Relaxed structures from a DFT study of an adatom of Cl on free-standing monolayer 1T-ZrSe2

They can include metastable forms and reference structures, such as a clean host or a free molecule. Learned potentials proposed many of the starting structures, and made any amorphous part.

A slab (ClSe72Zr36, net moment 1 μB), relaxed in HSE06:
109
Lattice="22.7534 0 0 -11.3767 19.705 0 0 0 19" pbc="T T F"
Se -3.762 10.949 7.534
Se 11.357 10.901 7.538
Se 15.162 10.945 7.535
Se -5.662 14.263 7.536
Se 9.499 1.094 7.611
Se 7.557 4.359 7.622
Se 11.366 4.37 7.601
Se 15.14 4.396 7.593
Se -1.863 7.635 7.615
Se 1.877 7.624 7.646
Se 5.658 7.628 7.606
Se 9.46 7.646 7.585
Se 13.248 7.676 7.55
Se 17.081 7.656 7.563
Se 0.02 10.946 7.582
Se 3.781 10.948 7.598
Se 7.567 10.923 7.589
Se 9.489 14.175 7.59
Se -1.859 14.251 7.563
Se 1.925 14.259 7.604
Se 13.248 14.286 7.605
Se -3.76 17.54 7.593
Se 0.045 17.528 7.618
Se -7.554 17.576 7.629
Se 5.674 1.101 7.667
Se 13.316 1.085 7.664
Se 3.729 4.324 7.715
Se 19.016 4.344 7.701
Se 5.694 14.294 7.674
Se 3.863 17.544 7.737
Se 17.09 1.106 7.762
Se -0.023 4.305 7.779
Se 11.337 17.631 7.942
Se 1.698 0.977 7.992
Se 7.67 17.63 7.986
Se 20.918 0.966 8.096
Zr 15.157 6.591 9.12
Zr 5.649 9.81 9.143
Zr 13.305 9.809 9.134
Zr -5.667 9.871 9.077
Zr -1.886 9.854 9.135
Zr 11.382 12.966 9.061
Zr -7.543 13.142 9.07
Zr -3.768 13.14 9.092
Zr 0.006 13.132 9.145
Zr -1.864 16.423 9.149
Zr 7.584 0.005 9.195
Zr 11.353 0.006 9.19
Zr 5.691 3.287 9.231
Zr 9.479 3.283 9.178
Zr 13.247 3.3 9.194
Zr 17.013 3.391 9.207
Zr 3.765 6.536 9.214
Zr 7.565 6.543 9.167
Zr -3.786 6.599 9.163
Zr 11.36 6.56 9.153
Zr 1.887 9.842 9.166
Zr 9.439 9.789 9.166
Zr 7.52 13.048 9.184
Zr 3.777 13.129 9.171
Zr 9.458 16.193 9.197
Zr -9.338 16.443 9.156
Zr -5.617 16.437 9.161
Zr 1.908 16.419 9.206
Zr 3.79 0.048 9.271
Zr 15.093 0.019 9.328
Zr 0.002 6.561 9.256
Zr 1.88 3.231 9.371
Zr -1.891 3.309 9.397
Zr 5.682 16.417 9.359
Zr 18.794 0.204 9.479
Zr 11.271 19.504 9.902
Se -5.68 12.05 10.65
Se 9.48 5.482 10.735
Se 13.27 5.513 10.713
Se 17.022 5.578 10.746
Se -3.809 8.805 10.693
Se -0.014 8.797 10.75
Se 3.787 8.768 10.74
Se 7.57 8.751 10.727
Se 11.384 8.759 10.697
Se 15.183 8.798 10.685
Se 1.885 12.036 10.724
Se 5.67 12.001 10.747
Se 9.512 12.005 10.694
Se -1.902 12.052 10.693
Se 13.278 12.059 10.666
Se -7.505 15.278 10.703
Se -3.759 15.301 10.701
Se -0.005 15.311 10.73
Se -1.876 18.593 10.742
Se 7.605 2.187 10.761
Se 11.362 2.202 10.752
Se 15.118 2.262 10.793
Se 1.903 5.523 10.844
Se 5.699 5.484 10.77
Se -1.935 5.567 10.837
Se 7.579 15.191 10.815
Se 3.758 15.278 10.814
Se -5.609 18.574 10.77
Se 1.855 18.595 10.818
Se 3.851 2.187 10.868
Se 18.795 2.44 10.927
Se 11.612 15.221 10.904
Se -9.235 18.494 10.948
Se 5.612 18.611 10.94
Se 0.02 2.288 11.037
Se 10.417 17.22 11.456
Cl 9.142 19.549 11.466

A slab (ClSe72Zr36, net moment 1 μB), relaxed in HSE06:
109
Lattice="22.7534 0 0 -11.3767 19.705 0 0 0 19" pbc="T T F"
Se 9.463 1.087 7.04
Se 13.289 1.087 7.039
Se 11.377 4.366 7.017
Se -1.889 7.628 7.035
Se 1.89 7.628 7.036
Se 5.684 7.647 7.018
Se 17.07 7.647 7.016
Se 9.477 7.657 7.003
Se 13.276 7.657 7.002
Se -3.794 10.948 6.984
Se 0 10.939 6.975
Se 3.795 10.948 6.986
Se 7.586 10.961 7.005
Se 11.376 10.976 7.018
Se 15.167 10.961 7.003
Se -1.903 14.241 6.985
Se 1.903 14.24 6.986
Se -5.705 14.262 7.033
Se 5.705 14.261 7.034
Se 0 17.516 7.007
Se 3.799 4.348 7.116
Se 18.955 4.347 7.114
Se 7.56 4.354 7.059
Se 15.193 4.354 7.057
Se 9.489 14.283 7.097
Se 13.263 14.284 7.097
Se -3.821 17.52 7.051
Se 3.821 17.52 7.051
Se 5.631 1.08 7.153
Se 17.123 1.079 7.152
Se 0.001 4.302 7.203
Se -7.621 17.556 7.17
Se 7.621 17.555 7.169
Se 1.714 1.003 7.526
Se 21.039 1.002 7.524
Se 11.377 17.744 7.491
Zr -5.698 9.867 8.549
Zr -1.894 9.86 8.543
Zr 1.894 9.86 8.544
Zr 0.001 13.142 8.532
Zr 9.493 3.28 8.591
Zr 13.261 3.28 8.591
Zr -3.808 6.604 8.62
Zr 0 6.576 8.644
Zr 3.809 6.605 8.622
Zr 7.594 6.573 8.584
Zr 11.377 6.574 8.566
Zr 15.16 6.574 8.582
Zr 5.698 9.867 8.551
Zr 9.481 9.855 8.558
Zr 13.272 9.855 8.557
Zr -7.586 13.147 8.598
Zr -3.791 13.138 8.552
Zr 3.792 13.138 8.553
Zr 7.586 13.147 8.599
Zr 11.377 13.13 8.638
Zr -1.897 16.418 8.57
Zr 1.897 16.418 8.57
Zr -3.791 19.687 8.626
Zr 0.001 19.695 8.575
Zr 3.793 19.688 8.624
Zr 2.006 3.322 8.728
Zr 5.734 3.279 8.704
Zr 17.02 3.28 8.702
Zr 20.748 3.322 8.727
Zr -5.695 16.413 8.652
Zr 5.695 16.414 8.653
Zr 9.494 16.415 8.746
Zr 13.259 16.414 8.748
Zr -7.576 19.694 8.808
Zr 7.578 19.694 8.807
Zr 0.001 0.06 9.54
Se 9.493 5.481 10.14
Se 13.262 5.481 10.139
Se -3.791 8.797 10.134
Se 0 8.807 10.137
Se 3.79 8.798 10.136
Se 7.585 8.771 10.126
Se 11.377 8.758 10.121
Se 15.169 8.77 10.124
Se -5.665 12.026 10.128
Se -1.887 12.043 10.103
Se 1.887 12.043 10.104
Se 5.665 12.026 10.129
Se -3.756 15.296 10.149
Se 0 15.306 10.118
Se 7.634 2.181 10.204
Se 11.377 2.179 10.152
Se 15.12 2.181 10.202
Se 5.716 5.519 10.186
Se 17.038 5.519 10.184
Se -1.93 5.574 10.231
Se 1.929 5.574 10.232
Se 9.466 12.01 10.156
Se 13.288 12.01 10.155
Se -7.522 15.253 10.232
Se 3.756 15.296 10.15
Se 7.522 15.253 10.233
Se -1.871 18.588 10.154
Se 1.871 18.588 10.154
Se 3.86 2.238 10.327
Se 18.895 2.237 10.325
Se 11.376 15.239 10.281
Se -5.598 18.572 10.262
Se 5.597 18.572 10.261
Se 0 2.68 10.469
Se -9.229 18.423 10.478
Se 9.229 18.422 10.476
Cl -0.003 0.525 12.025

A slab (ClSe72Zr36, charge +1), relaxed in rev-vdW-DF2:
109
Lattice="22.6628 0 0 -11.3314 19.6266 0 0 0 19" pbc="T T F"
Se 13.189 7.641 7.546
Se 17.01 7.617 7.533
Se -3.744 10.906 7.502
Se 11.307 10.852 7.532
Se 15.093 10.9 7.506
Se -5.635 14.214 7.515
Se -1.842 14.199 7.543
Se 9.464 1.091 7.616
Se 7.524 4.343 7.621
Se 11.314 4.35 7.599
Se 15.068 4.377 7.581
Se -1.847 7.603 7.591
Se 1.875 7.591 7.63
Se 5.64 7.603 7.61
Se 9.42 7.616 7.583
Se 0.027 10.907 7.559
Se 3.773 10.907 7.594
Se 7.536 10.887 7.594
Se 9.445 14.119 7.596
Se 1.926 14.209 7.604
Se 13.196 14.229 7.578
Se -7.529 17.502 7.621
Se -3.749 17.475 7.583
Se 0.045 17.463 7.616
Se 5.656 1.098 7.658
Se 13.263 1.077 7.667
Se 3.714 4.311 7.703
Se 18.94 4.323 7.676
Se 5.679 14.241 7.68
Se 3.848 17.479 7.741
Se 17.008 1.101 7.756
Se -0.029 4.284 7.761
Se 11.287 17.577 7.948
Se 1.695 0.98 7.964
Se 7.636 17.554 7.975
Se 20.853 0.952 8.094
Zr -3.776 6.571 9.149
Zr 15.091 6.565 9.121
Zr -5.64 9.832 9.054
Zr -1.876 9.81 9.123
Zr 13.252 9.772 9.137
Zr 11.342 12.922 9.071
Zr -7.511 13.084 9.059
Zr -3.757 13.09 9.079
Zr 7.531 0 9.211
Zr 11.285 0.007 9.211
Zr 5.67 3.27 9.249
Zr 9.44 3.268 9.198
Zr 13.193 3.287 9.217
Zr 16.948 3.378 9.199
Zr 3.739 6.501 9.227
Zr 7.527 6.514 9.187
Zr 11.305 6.531 9.168
Zr 1.885 9.806 9.171
Zr 5.625 9.762 9.164
Zr 9.404 9.75 9.191
Zr 7.485 12.989 9.216
Zr 0 13.073 9.15
Zr 3.764 13.081 9.187
Zr 9.426 16.125 9.207
Zr 1.9 16.349 9.22
Zr -9.304 16.359 9.162
Zr -5.596 16.371 9.17
Zr -1.855 16.356 9.16
Zr 3.754 0.046 9.269
Zr 0 6.537 9.254
Zr 15.008 0.017 9.36
Zr 1.877 3.214 9.371
Zr -1.877 3.302 9.406
Zr 5.663 16.358 9.396
Zr 18.708 0.202 9.464
Zr 11.211 19.412 9.941
Se 13.225 5.499 10.745
Se 11.348 8.726 10.732
Se -3.793 8.775 10.7
Se 15.133 8.769 10.7
Se -5.65 12 10.659
Se -1.896 12.001 10.702
Se 9.484 11.962 10.731
Se 13.243 12.012 10.684
Se -7.473 15.205 10.729
Se -3.748 15.228 10.722
Se 7.569 2.177 10.8
Se 11.311 2.194 10.793
Se 15.063 2.262 10.825
Se 5.675 5.463 10.807
Se 9.445 5.462 10.767
Se 16.964 5.563 10.758
Se 3.766 8.74 10.776
Se 7.539 8.716 10.768
Se -0.022 8.762 10.765
Se 1.874 11.986 10.754
Se 5.645 11.959 10.788
Se -0.009 15.246 10.762
Se -5.586 18.494 10.801
Se -1.868 18.512 10.782
Se 3.825 2.172 10.894
Se 18.716 2.437 10.945
Se 1.894 5.506 10.867
Se -1.929 5.554 10.857
Se 7.553 15.146 10.861
Se 11.575 15.12 10.923
Se 3.734 15.214 10.853
Se 1.846 18.515 10.859
Se -9.184 18.415 10.98
Se 5.601 18.543 10.978
Se 0.02 2.291 11.063
Se 10.369 17.169 11.496
Cl 9.081 19.48 11.498

A slab (ClSe72Zr36, net moment 1 μB), relaxed in rev-vdW-DF2:
109
Lattice="22.6628 0 0 -11.3314 19.6266 0 0 0 19" pbc="T T F"
Se 11.331 4.353 6.837
Se 9.433 7.639 6.837
Se 13.228 7.639 6.835
Se -1.896 14.181 6.849
Se 9.42 1.077 6.868
Se 13.243 1.077 6.868
Se 7.503 4.333 6.891
Se 15.159 4.333 6.889
Se -1.868 7.604 6.91
Se 1.869 7.604 6.911
Se 5.641 7.622 6.869
Se 17.021 7.622 6.866
Se -3.77 10.909 6.85
Se 0.001 10.897 6.85
Se 3.771 10.909 6.853
Se 7.552 10.933 6.868
Se 15.11 10.933 6.866
Se 11.331 10.964 6.889
Se -5.682 14.21 6.91
Se 1.897 14.181 6.851
Se 5.682 14.21 6.913
Se -3.814 17.445 6.91
Se 0 17.44 6.851
Se 3.815 17.445 6.912
Se 5.586 1.064 7.015
Se 17.076 1.063 7.015
Se 3.714 4.31 7.015
Se 18.949 4.31 7.013
Se 9.457 14.259 7.016
Se 13.205 14.259 7.015
Se 0 4.303 7.076
Se -7.607 17.477 7.077
Se 7.606 17.477 7.079
Se 1.67 0.966 7.506
Se 20.992 0.966 7.505
Se 11.331 17.7 7.507
Zr 11.331 0.001 8.427
Zr 9.441 3.27 8.426
Zr 13.221 3.27 8.425
Zr 7.551 6.544 8.426
Zr 11.331 6.544 8.407
Zr 15.112 6.544 8.424
Zr -5.664 9.815 8.425
Zr -1.889 9.815 8.445
Zr 1.89 9.815 8.447
Zr 5.664 9.815 8.428
Zr 9.441 9.818 8.425
Zr 13.222 9.818 8.423
Zr -3.778 13.087 8.445
Zr 0.001 13.087 8.419
Zr 3.779 13.087 8.448
Zr -1.889 16.359 8.445
Zr 1.889 16.359 8.447
Zr -3.769 6.54 8.493
Zr 3.768 6.539 8.496
Zr -7.553 13.094 8.494
Zr 7.553 13.094 8.497
Zr -3.785 19.623 8.494
Zr 3.784 19.623 8.495
Zr 5.664 3.272 8.57
Zr 16.998 3.272 8.567
Zr 0 6.542 8.554
Zr 11.331 13.088 8.568
Zr -5.67 16.359 8.555
Zr 5.67 16.359 8.557
Zr 3.779 0.003 8.736
Zr 18.884 0.003 8.736
Zr -1.89 3.275 8.733
Zr 1.89 3.275 8.735
Zr -9.442 16.354 8.735
Zr 9.443 16.354 8.736
Zr 0.001 0.003 9.711
Se 11.332 2.184 10.01
Se 9.454 5.46 10.002
Se 13.21 5.46 10
Se 7.556 8.724 10.011
Se 11.332 8.713 10
Se 15.107 8.724 10.008
Se -3.784 8.764 10.038
Se 3.784 8.764 10.04
Se -5.635 11.97 10.038
Se -1.877 12.003 10.02
Se 1.876 12.003 10.021
Se 5.636 11.97 10.041
Se 0 15.253 10.02
Se -1.852 18.524 10.039
Se 1.852 18.525 10.039
Se 7.612 2.186 10.075
Se 15.051 2.187 10.075
Se 5.698 5.501 10.076
Se 16.965 5.501 10.073
Se -0.001 8.787 10.062
Se 9.418 11.943 10.075
Se 13.246 11.943 10.074
Se -3.723 15.235 10.061
Se 3.723 15.236 10.063
Se -1.923 5.593 10.181
Se 1.922 5.593 10.182
Se -7.451 15.167 10.182
Se 7.452 15.168 10.184
Se -5.528 18.497 10.182
Se 5.528 18.499 10.183
Se 3.871 2.237 10.267
Se 18.792 2.238 10.266
Se 11.332 15.156 10.267
Se -0.001 2.622 10.472
Se -9.064 18.319 10.472
Se 9.066 18.32 10.473
Cl 0.003 0.006 12.165

A slab (ClSe72Zr36, charge -1), relaxed in rev-vdW-DF2:
109
Lattice="22.6628 0 0 -11.3314 19.6266 0 0 0 19" pbc="T T F"
Se 11.33 4.353 6.826
Se 9.433 7.638 6.827
Se 13.227 7.638 6.826
Se -3.77 10.908 6.847
Se -0.001 10.895 6.848
Se 3.768 10.908 6.848
Se -1.898 14.18 6.847
Se 1.895 14.18 6.847
Se -0.001 17.437 6.846
Se 9.418 1.075 6.86
Se 13.242 1.075 6.861
Se 7.503 4.333 6.879
Se 15.158 4.333 6.88
Se -1.869 7.602 6.909
Se 1.867 7.603 6.909
Se 5.638 7.621 6.862
Se 17.022 7.621 6.862
Se 7.55 10.933 6.862
Se 15.11 10.933 6.861
Se 11.33 10.962 6.879
Se -5.683 14.208 6.907
Se 5.68 14.208 6.908
Se -3.815 17.444 6.907
Se 3.813 17.444 6.908
Se 5.589 1.063 7.004
Se 17.07 1.063 7.004
Se 3.715 4.312 7.004
Se 18.946 4.312 7.004
Se 9.454 14.254 7.004
Se 13.205 14.254 7.005
Se 0 4.308 7.065
Se -7.603 17.474 7.065
Se 7.601 17.473 7.065
Se 1.67 0.965 7.493
Se 20.99 0.966 7.488
Se 11.33 17.698 7.493
Zr 9.44 3.267 8.415
Zr 13.219 3.267 8.415
Zr 7.549 6.544 8.416
Zr 11.33 6.543 8.398
Zr 15.112 6.544 8.416
Zr -5.664 9.815 8.42
Zr -1.89 9.813 8.443
Zr 1.887 9.813 8.443
Zr 5.662 9.815 8.421
Zr 9.438 9.817 8.415
Zr 13.222 9.817 8.415
Zr -3.779 13.086 8.442
Zr -0.001 13.085 8.417
Zr 3.777 13.086 8.443
Zr -1.891 16.356 8.441
Zr 1.887 16.357 8.442
Zr -0.001 19.624 8.419
Zr -3.768 6.54 8.492
Zr 3.766 6.54 8.492
Zr -7.552 13.094 8.491
Zr 7.551 13.095 8.492
Zr -3.785 19.619 8.49
Zr 3.784 19.62 8.491
Zr 5.662 3.27 8.557
Zr 16.997 3.271 8.557
Zr -0.001 6.538 8.553
Zr 11.331 13.087 8.558
Zr -5.673 16.359 8.552
Zr 5.669 16.359 8.552
Zr 3.777 0.004 8.716
Zr 18.884 0.004 8.713
Zr 1.89 3.272 8.714
Zr 20.77 3.271 8.714
Zr 9.443 16.353 8.715
Zr 13.216 16.353 8.716
Zr -0.001 0.001 9.703
Se 11.33 2.184 9.999
Se 9.452 5.458 9.989
Se 13.208 5.459 9.988
Se 7.556 8.722 9.999
Se 11.33 8.711 9.988
Se 15.104 8.722 9.999
Se -3.787 8.762 10.033
Se 3.784 8.762 10.033
Se -5.638 11.969 10.032
Se -1.879 12.001 10.015
Se 1.876 12.002 10.015
Se 5.635 11.969 10.033
Se -0.001 15.253 10.014
Se -1.853 18.525 10.031
Se 1.85 18.525 10.032
Se 7.61 2.188 10.064
Se 15.051 2.188 10.064
Se 5.699 5.498 10.065
Se 16.961 5.498 10.065
Se -0.001 8.784 10.056
Se 9.419 11.942 10.065
Se 13.241 11.942 10.064
Se -3.725 15.235 10.054
Se 3.724 15.236 10.055
Se -1.925 5.584 10.173
Se 1.922 5.584 10.174
Se -7.458 15.17 10.173
Se 7.456 15.17 10.173
Se -5.535 18.5 10.173
Se 5.533 18.501 10.172
Se 3.869 2.235 10.252
Se 18.792 2.234 10.251
Se 11.33 15.158 10.253
Se -0.002 2.611 10.454
Se -9.072 18.322 10.455
Se 9.069 18.323 10.454
Cl -0.002 0.001 12.174
